Relaxed point defects in YSc3O6 (Ia-3)

Each is one defect in a periodic cell, named by the atoms that it adds and removes. Nearby atoms may have rearranged, and its site needn't be the most stable one. Unless it was free, the lattice is the bulk crystal's, which may come from another functional.

O in place of one Sc atom (O49Sc23Y8, charge -2, atomic moments summing to 0.9 μB), loosely relaxed in r2SCAN:
80
Lattice="0 0 -10.0317 0 10.0317 0 10.0317 0 0" pbc="T T T"
Y 5.027 5.045 -10.024
Sc 7.527 7.221 -10.025
Y 4.972 9.983 -9.936
O 3.712 1.5 -9.193
O 6.499 3.693 -9.035
O 1.477 6.375 -9.019
O 8.579 8.712 -9.012
O 4.093 8.263 -8.858
O 9.012 1.494 -8.735
O 1.021 3.562 -8.721
O 6.128 6.448 -8.691
O 3.68 4.071 -8.569
O 1.333 9.01 -8.627
O 6.363 1.017 -8.546
O 8.756 6.029 -8.529
Sc 4.959 2.499 -7.874
Sc 10.022 7.506 -7.798
Sc 7.831 0.004 -7.532
Sc 2.183 5.029 -7.53
Sc 7.219 5.018 -7.518
O 1.669 9.128 -7.27
Sc 0.002 2.535 -7.232
Sc 4.971 7.529 -7.186
O 8.736 4.008 -6.487
O 3.677 5.968 -6.5
O 6.35 9.022 -6.548
O 1.254 1.196 -6.436
O 6.122 3.581 -6.376
O 1.01 6.483 -6.333
O 8.961 8.512 -6.337
O 4.113 1.764 -6.213
O 8.519 1.302 -6.049
O 1.496 3.752 -6.029
O 6.49 6.341 -6.014
O 3.778 8.487 -5.802
Y 4.982 0.066 -5.137
Sc 2.507 2.206 -5.075
Y 0.069 9.997 -5.103
Sc 7.527 2.812 -5.038
Y 0.005 5.025 -5.001
Y 5.004 4.955 -5.046
Sc 2.556 7.189 -5.009
Sc 7.491 7.849 -5.019
O 6.496 1.338 -3.999
O 3.514 3.686 -3.978
O 8.536 6.353 -3.986
O 1.49 8.693 -3.985
O 1.001 1.447 -3.676
O 9.005 3.536 -3.695
O 4.026 6.435 -3.677
O 6.038 8.599 -3.703
O 3.688 1.012 -3.536
O 6.336 3.985 -3.528
O 1.314 6.042 -3.5
O 8.722 9.035 -3.543
Sc 5.006 2.484 -2.812
Sc 10.028 7.545 -2.825
Sc 2.202 0.013 -2.527
Sc 7.18 0.005 -2.535
Sc 2.833 4.994 -2.527
Sc 7.823 5.016 -2.514
Sc 0.01 2.509 -2.221
Sc 5.034 7.543 -2.242
O 8.692 1.038 -1.503
O 1.313 3.996 -1.516
O 6.345 6.055 -1.497
O 3.702 9.002 -1.514
O 6.024 1.449 -1.323
O 4.014 3.57 -1.343
O 9.008 6.513 -1.324
O 1.012 8.559 -1.3
O 3.537 6.317 -1.063
O 1.47 1.332 -1.028
O 8.536 3.704 -1.027
O 6.523 8.709 -1.023
Y 9.987 0.049 -0.07
Sc 2.59 7.78 -0.061
Sc 7.483 2.197 -0.009
Sc 2.545 2.829 -0.001
Y 0.01 5.024 -0.02

O in place of one Sc atom (O49Sc23Y8, charge -4, atomic moments summing to 0.9 μB), loosely relaxed in r2SCAN:
80
Lattice="0 0 -10.0317 0 10.0317 0 10.0317 0 0" pbc="T T T"
Y 0.056 0.049 -9.96
Y 4.988 0.061 -10.016
Sc 7.48 2.231 -10.014
Sc 2.533 2.862 -10.009
Sc 7.514 7.256 -10.029
Y 4.894 5.22 -9.908
Sc 2.503 7.821 -9.857
O 3.704 1.527 -9.193
O 1.258 6.342 -9.102
O 6.453 3.754 -9.025
O 8.504 8.762 -9.02
O 4.172 8.572 -8.762
O 8.994 1.555 -8.707
O 1.013 3.571 -8.714
O 6.204 6.546 -8.665
O 3.653 6.577 -8.584
O 1.252 8.916 -8.61
O 6.352 1.061 -8.544
O 3.649 4.019 -8.501
O 8.703 6.026 -8.549
Sc 4.946 2.528 -7.856
Sc 10.011 7.556 -7.877
Sc 2.214 5.183 -7.578
Sc 7.805 0.026 -7.515
Sc 7.199 5.051 -7.524
Sc 0.039 2.56 -7.2
Sc 4.879 7.458 -7.156
O 8.721 4.038 -6.487
O 6.34 9.057 -6.504
O 1.252 1.202 -6.412
O 1.002 6.578 -6.354
O 6.112 3.6 -6.342
O 8.972 8.571 -6.346
O 4.1 1.782 -6.195
O 3.594 5.881 -6.236
O 8.506 1.335 -6.028
O 1.481 3.811 -6.034
O 6.442 6.368 -6.003
O 3.69 8.515 -5.846
Y 0.06 0.007 -5.093
Y 4.931 0.066 -5.123
Sc 2.471 2.246 -5.095
Sc 7.523 2.829 -5.023
Y 5.021 4.97 -4.963
Y 10.018 5.082 -5.032
Sc 2.535 7.19 -4.968
Sc 7.463 7.899 -5.032
O 6.472 1.354 -3.999
O 8.489 6.374 -4.001
O 1.464 8.724 -3.984
O 3.509 3.699 -3.931
O 0.983 1.476 -3.659
O 9.01 3.571 -3.703
O 6.007 8.621 -3.702
O 4.028 6.478 -3.649
O 8.692 9.056 -3.56
O 3.668 1.026 -3.507
O 6.337 3.976 -3.477
O 1.283 6.066 -3.503
Sc 4.96 2.522 -2.788
Sc 10.016 7.585 -2.807
Sc 2.165 0.015 -2.488
Sc 7.192 0.035 -2.53
Sc 2.801 5.039 -2.489
Sc 7.789 5.057 -2.496
Sc 10.013 2.5 -2.208
Sc 4.97 7.579 -2.204
O 8.697 1.032 -1.468
O 1.275 4.004 -1.511
O 6.295 6.086 -1.464
O 3.67 9.057 -1.471
O 0.958 8.615 -1.353
O 6.037 1.513 -1.334
O 3.994 3.64 -1.296
O 8.978 6.504 -1.341
O 8.474 3.697 -1.055
O 3.457 6.408 -1.134
O 1.476 1.366 -1.01
O 6.501 8.75 -1.048
Y 9.955 4.976 -0.007

Y in place of one O atom (O47Sc24Y9, charge +1, atomic moments summing to 1.8 μB), loosely relaxed in r2SCAN:
80
Lattice="0 0 -10.0317 0 10.0317 0 10.0317 0 0" pbc="T T T"
Y 4.997 5.027 -10.025
O 3.539 1.33 -9.041
O 6.475 3.686 -8.999
O 1.501 6.368 -8.998
O 8.54 8.682 -9.03
O 8.967 1.431 -8.748
O 1.055 3.585 -8.732
O 6.037 6.493 -8.698
O 3.992 8.556 -8.71
O 6.345 1.01 -8.559
O 3.687 3.996 -8.534
O 8.719 5.987 -8.512
O 1.294 9.057 -8.505
Sc 5.032 2.5 -7.878
Sc 10.022 7.511 -7.92
Sc 2.844 0.017 -7.551
Sc 10.021 2.494 -7.457
Sc 2.23 5.044 -7.506
Sc 7.2 4.998 -7.536
Sc 7.797 9.989 -7.512
Sc 5.008 7.524 -7.231
O 1.36 1.112 -6.473
O 3.723 6.037 -6.476
O 6.289 8.998 -6.493
O 4.118 1.388 -6.414
O 8.705 3.887 -6.445
O 1.055 6.637 -6.355
O 8.893 8.368 -6.428
O 5.98 3.551 -6.339
O 8.586 1.16 -5.984
O 1.511 3.81 -5.959
O 6.543 6.326 -6.05
O 3.477 8.705 -6.041
Y 0.196 9.589 -5.262
Sc 2.828 2.288 -5.101
Y 9.901 5.291 -5.134
Sc 7.352 2.807 -5.023
Y 5.07 5.083 -4.971
Sc 2.562 7.18 -4.992
Sc 7.478 7.845 -5.004
Y 4.983 9.963 -4.978
Y 0.097 2.396 -4.843
O 6.466 1.3 -3.993
O 3.624 3.747 -3.964
O 8.478 6.387 -3.934
O 1.579 8.654 -3.918
O 4.001 6.516 -3.666
O 6.046 8.535 -3.67
O 8.992 3.667 -3.574
O 1.278 6.022 -3.565
O 8.772 9.003 -3.616
O 3.681 1.062 -3.549
O 6.357 3.977 -3.524
Sc 5.024 2.512 -2.787
Sc 0.004 7.53 -2.775
Sc 2.198 0.027 -2.511
Sc 2.796 5.018 -2.515
Sc 7.825 5.033 -2.464
Sc 7.268 10.022 -2.544
Sc 5.014 7.533 -2.171
Sc 10.008 2.551 -1.957
O 6.315 6.044 -1.466
O 3.698 9.023 -1.483
O 8.669 1.022 -1.447
O 1.349 4.033 -1.431
O 6.033 1.481 -1.329
O 3.998 3.54 -1.313
O 8.997 6.535 -1.296
O 1.03 8.53 -1.298
O 1.456 1.34 -1.024
O 3.516 6.347 -1.018
O 6.52 8.712 -1.034
O 8.517 3.736 -0.928
Sc 7.483 2.185 -0.006
Sc 2.535 2.834 -0.01
Y 0.024 5.075 -0.009
Sc 7.496 7.215 -0.002
Sc 2.526 7.845 -0.007
Y 5.03 10.029 -0.017
Y 10.007 9.988 -0.028

Y in place of one O atom (O47Sc24Y9, charge +3), loosely relaxed in r2SCAN:
80
Lattice="0 0 -10.0317 0 10.0317 0 10.0317 0 0" pbc="T T T"
Y 4.994 5.029 -10.027
O 3.539 1.331 -9.023
O 6.477 3.683 -9.008
O 1.511 6.375 -8.979
O 8.524 8.692 -9.012
O 8.958 1.44 -8.735
O 1.053 3.596 -8.737
O 6.036 6.497 -8.704
O 3.98 8.565 -8.699
O 6.351 1.013 -8.557
O 3.676 4.001 -8.532
O 8.728 5.978 -8.524
O 1.272 9.09 -8.459
Sc 5.032 2.509 -7.888
Sc 10.017 7.509 -7.933
Sc 7.189 5.023 -7.558
Sc 9.947 2.591 -7.538
Sc 2.246 5.067 -7.51
Sc 2.852 10.029 -7.547
Sc 7.776 9.978 -7.528
Sc 5.008 7.524 -7.235
O 8.697 3.884 -6.469
O 3.72 6.034 -6.467
O 6.293 9.005 -6.489
O 1.376 1.118 -6.351
O 4.125 1.417 -6.384
O 8.897 8.358 -6.414
O 5.961 3.555 -6.336
O 1.054 6.678 -6.341
O 6.547 6.333 -6.058
O 3.478 8.703 -6.041
O 8.624 1.188 -5.914
O 1.445 3.791 -5.916
Y 0.196 9.522 -5.27
Sc 2.88 2.269 -5.099
Y 9.882 5.343 -5.149
Sc 7.28 2.799 -5.031
Y 5.083 5.111 -4.96
Sc 2.576 7.179 -4.979
Sc 7.461 7.84 -4.996
Y 4.975 9.936 -4.963
Y 0.129 2.343 -4.923
O 6.443 1.298 -4.001
O 3.632 3.74 -3.989
O 8.464 6.378 -3.923
O 1.585 8.664 -3.906
O 9.057 3.597 -3.653
O 4.001 6.515 -3.652
O 6.053 8.531 -3.66
O 3.65 1.067 -3.564
O 1.266 6.026 -3.57
O 8.79 9.015 -3.631
O 6.387 3.96 -3.539
Sc 5.022 2.508 -2.776
Sc 0.006 7.532 -2.758
Sc 2.794 5.023 -2.523
Sc 7.827 5.033 -2.461
Sc 2.206 10.027 -2.477
Sc 7.266 10.018 -2.539
Sc 5.021 7.529 -2.162
Sc 10.02 2.537 -1.956
O 8.68 1.024 -1.451
O 6.323 6.029 -1.478
O 3.696 9.028 -1.486
O 1.35 4.014 -1.445
O 6.033 1.472 -1.334
O 3.998 3.54 -1.321
O 8.991 6.539 -1.301
O 1.039 8.524 -1.279
O 1.449 1.334 -1.027
O 8.557 3.718 -0.965
O 3.509 6.345 -1.021
O 6.521 8.711 -1.035
Sc 7.47 2.188 -0.027
Sc 2.551 2.829 -0.019
Y 0.046 5.107 -0.04
Sc 7.49 7.218 -0.006
Sc 2.542 7.835 0
Y 5.033 10.023 -0.008
Y 10.005 9.981 -0.023

Y in place of one O atom (O47Sc24Y9, charge +5), loosely relaxed in r2SCAN:
80
Lattice="0 0 -10.0317 0 10.0317 0 10.0317 0 0" pbc="T T T"
Sc 7.488 2.253 -10
Y 5.018 5.032 -10.03
Y 0.015 5.077 -10.001
Sc 7.51 7.235 -10.03
O 3.565 1.373 -9.136
O 8.583 8.731 -9.058
O 6.497 3.714 -9.022
O 1.413 6.46 -8.943
O 9.016 1.546 -8.769
O 1.009 3.543 -8.711
O 6.018 6.521 -8.701
O 4.009 8.58 -8.723
O 6.326 1.068 -8.584
O 3.668 4.038 -8.575
O 8.652 6.036 -8.573
O 1.271 9.288 -8.229
Sc 5.015 2.571 -7.902
Sc 9.862 7.47 -7.93
Sc 3.089 0.023 -7.725
Sc 7.79 0.031 -7.561
Sc 2.232 5.068 -7.545
Sc 7.175 5.063 -7.541
Sc 9.969 2.586 -7.176
Sc 5.052 7.507 -7.216
O 8.692 4.071 -6.481
O 6.277 9.037 -6.524
O 3.94 1.505 -6.432
O 5.948 3.605 -6.387
O 3.69 6.079 -6.421
O 8.964 8.654 -6.351
O 8.362 1.45 -6.178
O 0.972 6.732 -6.247
O 1.532 3.79 -6.103
O 6.52 6.381 -6.053
O 3.341 8.785 -6.007
Y 1.012 9.112 -5.945
O 0.976 1.219 -5.649
Sc 7.388 2.966 -5.156
Sc 2.653 2.35 -5.122
Y 5.015 0.025 -5.016
Y 0.044 5.047 -5.003
Y 5.081 5.082 -4.977
Sc 7.529 7.854 -5.011
Sc 2.632 7.083 -4.872
Y 9.218 0.863 -4.298
O 6.698 1.265 -4.062
O 3.588 3.747 -3.991
O 8.551 6.293 -3.983
O 9.354 3.089 -3.85
O 1.485 8.748 -3.88
O 5.993 8.561 -3.692
O 3.599 1.094 -3.583
O 6.44 3.976 -3.559
O 4.051 6.469 -3.611
O 1.358 6.049 -3.507
O 8.664 8.955 -3.517
Sc 5.029 2.548 -2.802
Sc 0.004 7.544 -2.781
Sc 2.846 5.014 -2.473
Sc 7.783 5.142 -2.447
Sc 2.321 9.928 -2.424
Sc 7.139 9.951 -2.445
Sc 5.047 7.523 -2.172
Sc 9.983 2.691 -1.973
O 8.817 0.995 -1.732
O 6.336 6.056 -1.47
O 3.744 8.989 -1.468
O 6.089 1.476 -1.369
O 1.35 4.084 -1.42
O 4.025 3.544 -1.342
O 8.995 6.541 -1.306
O 1.48 1.384 -1.235
O 1.07 8.541 -1.225
O 8.544 3.749 -1.046
O 3.526 6.342 -0.992
O 6.486 8.689 -1.003
Y 5.074 0.033 -0.04
Y 0.027 0.063 -0.02
Sc 2.507 2.868 -0.03
Sc 2.555 7.779 -0.019

Y in place of one O atom (O47Sc24Y9, charge -1, atomic moments summing to 1.6 μB), loosely relaxed in r2SCAN:
80
Lattice="0 0 -10.0317 0 10.0317 0 10.0317 0 0" pbc="T T T"
O 3.532 1.33 -9.043
O 6.478 3.691 -9.008
O 1.501 6.364 -9.016
O 8.545 8.686 -9.037
O 8.973 1.429 -8.752
O 1.054 3.591 -8.723
O 6.031 6.492 -8.699
O 3.996 8.552 -8.711
O 6.341 1.014 -8.559
O 3.692 3.999 -8.539
O 8.716 5.998 -8.51
O 1.305 9.048 -8.53
Sc 5.04 2.509 -7.871
Sc 10.027 7.517 -7.916
Sc 2.843 0.02 -7.545
Sc 2.22 5.048 -7.499
Sc 7.208 4.987 -7.524
Sc 7.81 9.995 -7.509
Sc -0.001 2.478 -7.448
Sc 5.012 7.521 -7.224
O 1.359 1.087 -6.485
O 8.726 3.896 -6.464
O 3.725 6.037 -6.478
O 6.294 8.996 -6.502
O 4.119 1.386 -6.418
O 5.987 3.572 -6.352
O 1.061 6.619 -6.373
O 8.906 8.379 -6.426
O 6.532 6.33 -6.052
O 8.58 1.163 -6.005
O 1.54 3.812 -5.975
O 3.491 8.704 -6.042
Y 0.157 9.636 -5.205
Sc 2.794 2.277 -5.083
Y 9.927 5.262 -5.103
Sc 7.39 2.814 -4.978
Y 5.071 5.07 -4.971
Sc 2.555 7.186 -4.994
Sc 7.488 7.839 -5.002
Y 4.998 9.979 -4.989
Y 0.1 2.394 -4.849
O 6.468 1.293 -3.98
O 3.63 3.745 -3.971
O 8.449 6.374 -3.944
O 1.591 8.663 -3.926
O 4.001 6.517 -3.674
O 6.035 8.529 -3.678
O 8.962 3.702 -3.585
O 1.29 6.025 -3.556
O 8.745 8.971 -3.588
O 3.699 1.04 -3.542
O 6.322 3.996 -3.479
Sc 5.024 2.507 -2.799
Sc 10.029 7.518 -2.785
Sc 2.189 0.046 -2.526
Sc 7.268 0.001 -2.541
Sc 2.791 4.985 -2.53
Sc 7.825 5.024 -2.471
Sc 5.009 7.533 -2.174
Sc 10.021 2.549 -2.03
O 6.312 6.056 -1.456
O 3.699 9.023 -1.478
O 8.654 1.009 -1.423
O 1.358 4.055 -1.394
O 6.027 1.489 -1.318
O 3.994 3.525 -1.307
O 8.999 6.546 -1.288
O 1.028 8.532 -1.307
O 1.459 1.347 -1.023
O 3.515 6.342 -1.024
O 6.511 8.714 -1.028
O 8.51 3.732 -0.929
Y 5.026 0.003 -0.014
Sc 7.498 2.182 -0.014
Sc 2.523 2.842 -0.008
Y 4.997 5.022 -0.001
Y 0.009 5.059 -0.008
Sc 7.493 7.214 0
Sc 2.522 7.846 -0.016
Y 10.009 9.996 -0.04

Y in place of one O atom (O47Sc24Y9, charge -3), loosely relaxed in r2SCAN:
80
Lattice="0 0 -10.0317 0 10.0317 0 10.0317 0 0" pbc="T T T"
Sc 2.514 2.855 -10.028
Y 0.004 5.062 -10.03
O 3.536 1.333 -9.047
O 6.468 3.692 -9.005
O 1.508 6.364 -9.026
O 8.545 8.69 -9.046
O 8.965 1.423 -8.76
O 1.051 3.601 -8.709
O 6.026 6.497 -8.707
O 3.999 8.548 -8.721
O 6.333 1.012 -8.552
O 1.317 9.043 -8.566
O 3.697 3.997 -8.541
O 8.71 6.012 -8.509
Sc 5.033 2.509 -7.866
Sc 0.01 7.537 -7.902
Sc 2.831 0.019 -7.549
Sc 7.218 4.984 -7.519
Sc 2.21 5.053 -7.483
Sc 7.82 9.993 -7.501
Sc 10.021 2.465 -7.441
Sc 5.011 7.521 -7.224
O 1.354 1.086 -6.525
O 8.733 3.916 -6.459
O 3.734 6.033 -6.486
O 6.29 8.993 -6.511
O 4.116 1.37 -6.421
O 1.065 6.606 -6.382
O 8.903 8.39 -6.433
O 5.998 3.562 -6.349
O 6.537 6.329 -6.061
O 3.504 8.693 -6.052
O 8.564 1.167 -6.005
O 1.567 3.833 -5.954
Sc 2.776 2.269 -5.074
Y 9.947 5.254 -5.062
Y 0.155 9.668 -5.148
Sc 7.421 2.812 -4.968
Y 5.078 5.067 -4.977
Sc 2.539 7.19 -4.996
Sc 7.509 7.836 -5.001
Y 4.999 9.977 -4.993
Y 0.12 2.421 -4.869
O 6.458 1.295 -3.987
O 3.675 3.731 -3.985
O 8.408 6.35 -3.929
O 1.612 8.673 -3.933
O 4.006 6.511 -3.683
O 6.025 8.52 -3.688
O 8.95 3.697 -3.578
O 8.712 8.939 -3.57
O 3.731 1.035 -3.53
O 6.326 4 -3.474
O 1.301 6.036 -3.522
Sc 5.03 2.504 -2.807
Sc 10.031 7.518 -2.797
Sc 7.278 0.008 -2.553
Sc 2.777 4.939 -2.557
Sc 2.168 0.093 -2.546
Sc 7.825 5.01 -2.461
Sc 4.997 7.53 -2.179
Sc 0.007 2.546 -2.059
O 6.305 6.056 -1.452
O 3.7 9.025 -1.486
O 8.631 1.003 -1.402
O 1.355 4.063 -1.358
O 6.02 1.494 -1.314
O 3.996 3.515 -1.306
O 8.994 6.543 -1.284
O 1.018 8.53 -1.316
O 1.466 1.358 -1.004
O 3.51 6.333 -1.035
O 6.508 8.715 -1.031
O 8.497 3.738 -0.902
Y 10.006 9.997 -0.058
Y 5.023 0.001 -0.021
Sc 7.502 2.177 -0.011
Y 4.988 5.026 -0.003
Sc 7.499 7.215 -0.002
Sc 2.514 7.85 -0.038

Y in place of one O atom (O47Sc24Y9, charge +2, atomic moments summing to 0.9 μB), loosely relaxed in r2SCAN:
80
Lattice="0 0 -10.0317 0 10.0317 0 10.0317 0 0" pbc="T T T"
Y 4.995 5.029 -10.025
O 3.536 1.329 -9.043
O 6.475 3.687 -9.003
O 1.508 6.362 -8.992
O 8.537 8.688 -9.016
O 8.97 1.443 -8.731
O 1.059 3.582 -8.731
O 6.041 6.491 -8.697
O 3.992 8.556 -8.708
O 6.351 1.009 -8.555
O 3.681 3.997 -8.531
O 8.727 5.976 -8.512
O 1.289 9.06 -8.497
Sc 5.031 2.504 -7.886
Sc 10.025 7.503 -7.936
Sc 2.848 0.009 -7.553
Sc 10.025 2.519 -7.463
Sc 7.199 5.001 -7.543
Sc 2.232 5.05 -7.507
Sc 7.79 9.986 -7.519
Sc 5.01 7.523 -7.232
O 3.724 6.031 -6.472
O 6.295 9.002 -6.489
O 1.355 1.106 -6.438
O 4.119 1.392 -6.42
O 8.702 3.865 -6.439
O 1.061 6.658 -6.353
O 8.903 8.336 -6.417
O 5.975 3.55 -6.338
O 6.55 6.327 -6.051
O 3.479 8.703 -6.044
O 8.608 1.142 -5.94
O 1.454 3.799 -5.932
Y 0.198 9.533 -5.291
Y 9.881 5.329 -5.152
Sc 2.853 2.308 -5.124
Sc 7.326 2.813 -5.025
Y 5.081 5.097 -4.965
Sc 2.575 7.175 -4.99
Sc 7.464 7.849 -4.997
Y 4.974 9.961 -4.978
Y 0.084 2.339 -4.837
O 6.454 1.305 -3.996
O 3.625 3.757 -3.973
O 8.47 6.393 -3.927
O 1.581 8.657 -3.92
O 4.006 6.52 -3.662
O 6.043 8.543 -3.665
O 3.647 1.075 -3.567
O 9.035 3.67 -3.604
O 1.271 6.028 -3.576
O 8.783 9.015 -3.63
O 6.373 3.969 -3.528
Sc 5.018 2.513 -2.784
Sc 0.004 7.533 -2.766
Sc 2.21 -0.001 -2.496
Sc 2.795 5.03 -2.518
Sc 7.827 5.043 -2.464
Sc 7.263 10.023 -2.543
Sc 5.019 7.533 -2.168
Sc 9.991 2.561 -1.938
O 6.32 6.041 -1.467
O 3.699 9.026 -1.482
O 8.669 1.025 -1.445
O 1.35 4.031 -1.441
O 6.032 1.48 -1.331
O 3.996 3.543 -1.318
O 8.998 6.538 -1.293
O 1.032 8.531 -1.292
O 1.449 1.341 -1.048
O 3.516 6.352 -1.019
O 6.523 8.712 -1.034
O 8.519 3.736 -0.943
Sc 7.479 2.188 -0.006
Sc 2.539 2.832 -0.02
Y 0.03 5.079 -0.018
Sc 7.493 7.216 0
Sc 2.532 7.842 -0.002
Y 5.035 10.027 -0.013
Y 10.007 9.993 -0.022

Y in place of one O atom (O47Sc24Y9, charge +4, atomic moments summing to 0.6 μB), relaxed in r2SCAN:
80
Lattice="0 0 -10.0317 0 10.0317 0 10.0317 0 0" pbc="T T T"
Sc 7.514 2.253 -10.024
Sc 2.523 2.88 -10.022
Y 5.021 5.038 -10.026
Y 0.011 5.05 -10.024
O 3.598 1.393 -9.096
O 8.564 8.716 -9.055
O 6.507 3.716 -9.028
O 1.413 6.439 -8.965
O 9.016 1.536 -8.755
O 1.02 3.556 -8.693
O 6.011 6.536 -8.705
O 4.001 8.614 -8.712
O 6.337 1.064 -8.581
O 8.639 6.014 -8.607
O 3.684 4.053 -8.547
O 1.283 9.217 -8.274
Sc 9.853 7.439 -7.966
Sc 5.03 2.569 -7.88
Sc 3.059 0.062 -7.7
Sc 7.794 0.034 -7.545
Sc 2.219 5.063 -7.527
Sc 7.172 5.057 -7.536
Sc 9.965 2.577 -7.188
Sc 5.038 7.522 -7.215
O 8.69 4.08 -6.493
O 6.274 9.042 -6.518
O 3.939 1.513 -6.398
O 5.969 3.609 -6.382
O 3.681 6.087 -6.418
O 8.957 8.608 -6.381
O 0.976 6.703 -6.267
O 8.38 1.434 -6.147
O 1.523 3.79 -6.066
O 6.505 6.385 -6.051
O 3.343 8.778 -6.012
Y 0.997 9.056 -5.993
O 1.012 1.172 -5.896
Sc 2.586 2.311 -5.054
Sc 7.41 2.942 -5.118
Y 5.005 0.032 -5.009
Y 0.023 5.035 -4.996
Y 5.062 5.064 -4.988
Sc 7.524 7.864 -5.015
Sc 2.635 7.083 -4.857
Y 9.361 0.891 -4.291
O 6.641 1.287 -4.042
O 3.573 3.74 -3.98
O 8.545 6.312 -3.983
O 1.469 8.762 -3.913
O 9.214 3.159 -3.847
O 6 8.568 -3.694
O 3.637 1.085 -3.552
O 6.409 3.989 -3.554
O 4.057 6.47 -3.611
O 1.356 6.051 -3.504
O 8.678 8.995 -3.545
Sc 5.03 2.547 -2.801
Sc 10.026 7.555 -2.792
Sc 2.859 5.016 -2.468
Sc 7.796 5.104 -2.463
Sc 7.149 9.985 -2.467
Sc 2.269 9.998 -2.431
Sc 5.042 7.543 -2.172
Sc 0.052 2.64 -2.013
O 8.818 0.997 -1.691
O 6.341 6.053 -1.479
O 3.722 9.01 -1.472
O 6.095 1.49 -1.36
O 1.375 4.071 -1.419
O 4.03 3.551 -1.327
O 9 6.535 -1.317
O 1.051 8.551 -1.247
O 1.509 1.373 -1.065
O 8.574 3.726 -1.068
O 3.532 6.361 -0.986
O 6.486 8.703 -1.017
Y 0.014 0.046 -0.001
Y 5.068 0.043 -0.045
Sc 7.501 7.23 -0.02
Sc 2.542 7.81 -0.018

Y in place of one O atom (O47Sc24Y9, charge -2, atomic moments summing to 0.8 μB), loosely relaxed in r2SCAN:
80
Lattice="0 0 -10.0317 0 10.0317 0 10.0317 0 0" pbc="T T T"
Y 4.994 5.028 -10.029
O 3.533 1.33 -9.049
O 6.472 3.691 -9.003
O 1.507 6.364 -9.024
O 8.546 8.69 -9.044
O 8.972 1.431 -8.747
O 1.059 3.601 -8.728
O 6.031 6.498 -8.702
O 3.999 8.549 -8.717
O 6.338 1.009 -8.553
O 1.312 9.041 -8.552
O 3.697 3.996 -8.539
O 8.715 6.004 -8.509
Sc 5.036 2.508 -7.871
Sc 0.005 7.529 -7.91
Sc 2.833 0.018 -7.549
Sc 2.211 5.049 -7.49
Sc 7.212 4.987 -7.521
Sc 7.821 9.995 -7.503
Sc 0.009 2.487 -7.445
Sc 5.012 7.522 -7.222
O 1.353 1.087 -6.521
O 8.726 3.907 -6.462
O 3.729 6.03 -6.486
O 6.296 8.995 -6.502
O 4.12 1.37 -6.425
O 1.056 6.607 -6.377
O 8.914 8.399 -6.428
O 5.993 3.564 -6.35
O 6.533 6.328 -6.053
O 8.566 1.169 -5.997
O 1.545 3.818 -5.964
O 3.499 8.695 -6.048
Y 0.165 9.651 -5.16
Sc 2.787 2.268 -5.1
Y 9.933 5.247 -5.081
Sc 7.407 2.815 -4.971
Y 5.068 5.063 -4.977
Sc 2.548 7.183 -4.998
Sc 7.5 7.838 -5.001
Y 4.998 9.977 -4.988
Y 0.102 2.377 -4.853
O 6.464 1.296 -3.981
O 3.636 3.738 -3.974
O 8.424 6.358 -3.941
O 1.611 8.657 -3.925
O 4.006 6.515 -3.679
O 6.033 8.525 -3.683
O 8.958 3.698 -3.576
O 8.728 8.953 -3.569
O 3.717 1.044 -3.537
O 6.321 3.998 -3.48
O 1.291 6.017 -3.542
Sc 5.024 2.506 -2.801
Sc 0 7.518 -2.788
Sc 7.269 0.004 -2.544
Sc 2.178 0.069 -2.542
Sc 2.795 4.978 -2.537
Sc 7.823 5.018 -2.468
Sc 5.004 7.534 -2.175
Sc 10.012 2.551 -2.036
O 6.309 6.057 -1.452
O 3.701 9.027 -1.488
O 8.643 1.011 -1.411
O 1.358 4.062 -1.391
O 6.022 1.493 -1.313
O 3.998 3.528 -1.307
O 8.998 6.542 -1.288
O 1.022 8.533 -1.31
O 1.461 1.356 -1.023
O 3.514 6.34 -1.03
O 6.511 8.715 -1.029
O 8.496 3.738 -0.909
Y 5.024 0.001 -0.018
Sc 7.497 2.18 -0.006
Sc 2.522 2.849 -0.007
Y 0.008 5.063 -0.007
Sc 7.499 7.214 -0.002
Sc 2.516 7.852 -0.027
Y 10.011 10.001 -0.045
